Relaxed structures: ZrNI on ZrSe2

In the stack, the two sheets are strained by up to about 3% to share a cell.

The stack (I14N14Se14Zr21), relaxed in r2SCAN+rVV10:
63
Lattice="9.9536 0 0 -4.9768 8.6201 0 0 0 27.6891" pbc="T T F"
Se 4.266 0.821 6.983
Se 0.71 2.053 6.983
Se 7.11 3.284 6.983
Se 3.555 4.514 6.983
Se 0.001 5.747 6.984
Se -3.554 6.978 6.983
Se 2.843 8.209 6.983
Zr -0.001 0 8.569
Zr 6.398 1.231 8.565
Zr 2.844 2.465 8.566
Zr -0.71 3.694 8.568
Zr 5.689 4.925 8.565
Zr 2.132 6.158 8.568
Zr -1.422 7.388 8.567
Se 2.13 0.416 10.141
Se 8.527 1.639 10.149
Se 4.269 6.563 10.14
Se 4.978 2.874 10.156
Se 1.419 4.105 10.156
Se -2.128 5.34 10.15
Se 0.711 7.798 10.154
I 5.998 0.993 13.743
I -0.394 2.225 13.749
I 3.155 3.454 13.742
I 6.703 4.682 13.748
I 0.308 5.916 13.74
I 3.861 7.155 13.759
I -2.531 8.373 13.759
Zr 8.13 0.582 15.948
Zr 1.732 1.812 15.948
Zr 5.287 3.044 15.946
Zr -1.111 4.276 15.947
Zr 2.442 5.506 15.947
Zr 5.997 6.737 15.949
Zr -0.401 7.97 15.948
N 0.309 0.17 16.347
N 3.865 1.402 16.347
N 7.42 2.634 16.346
N 1.022 3.865 16.347
N 4.576 5.096 16.347
N -1.822 6.327 16.347
N 1.731 7.558 16.347
N 8.131 0.581 18.075
N 1.731 1.811 18.075
N 5.286 3.043 18.075
N -1.112 4.275 18.075
N 2.443 5.506 18.075
N 5.999 6.737 18.076
N -0.401 7.97 18.076
Zr 0.31 0.17 18.475
Zr 3.866 1.402 18.476
Zr 7.42 2.633 18.476
Zr 1.02 3.863 18.476
Zr 4.576 5.095 18.476
Zr -1.822 6.327 18.476
Zr 1.733 7.558 18.476
I 5.998 0.991 20.673
I -0.401 2.222 20.674
I 3.154 3.454 20.674
I 6.709 4.685 20.674
I 0.31 5.917 20.673
I 3.865 7.148 20.674
I -2.534 8.38 20.674
